Relaxed surfaces of Y3Ru2Au (P4/mmm)

Miller indices refer to the conventional cell with roughly a = 3.4 Å, c = 10.7 Å. A slab's termination, or an adsorbate's site, needn't be the most stable one. Unless it was free, the lattice is the bulk crystal's, which may come from another functional.

A (001) slab (1 Au, 2 Ru and 3 Y atoms), relaxed in r2SCAN with the first 2 atoms held:
6
Lattice="3.4347 0 0 0 3.4347 0 0 0 23.8993" pbc="T T F"
Y 0 0 10.987
Ru 1.717 1.717 12.723
Y 0 0 7.679
Ru 1.717 1.717 9.158
Y 0 0 14.361
Au 1.717 1.717 16.115

A (001) slab (2 Au, 4 Ru and 6 Y atoms), relaxed in r2SCAN:
12
Lattice="4.8574 0 0 0 4.8574 0 0 0 25.8243" pbc="T T F"
Au 2.429 0 7.787
Y 0 0 9.571
Y 2.429 2.429 9.571
Ru 0 2.429 11.108
Ru 2.429 0 11.17
Y 0 0 12.912
Y 2.429 2.429 12.912
Ru 2.429 0 14.717
Ru 0 2.429 14.654
Y 0 0 16.254
Y 2.429 2.429 16.254
Au 0 2.429 18.037
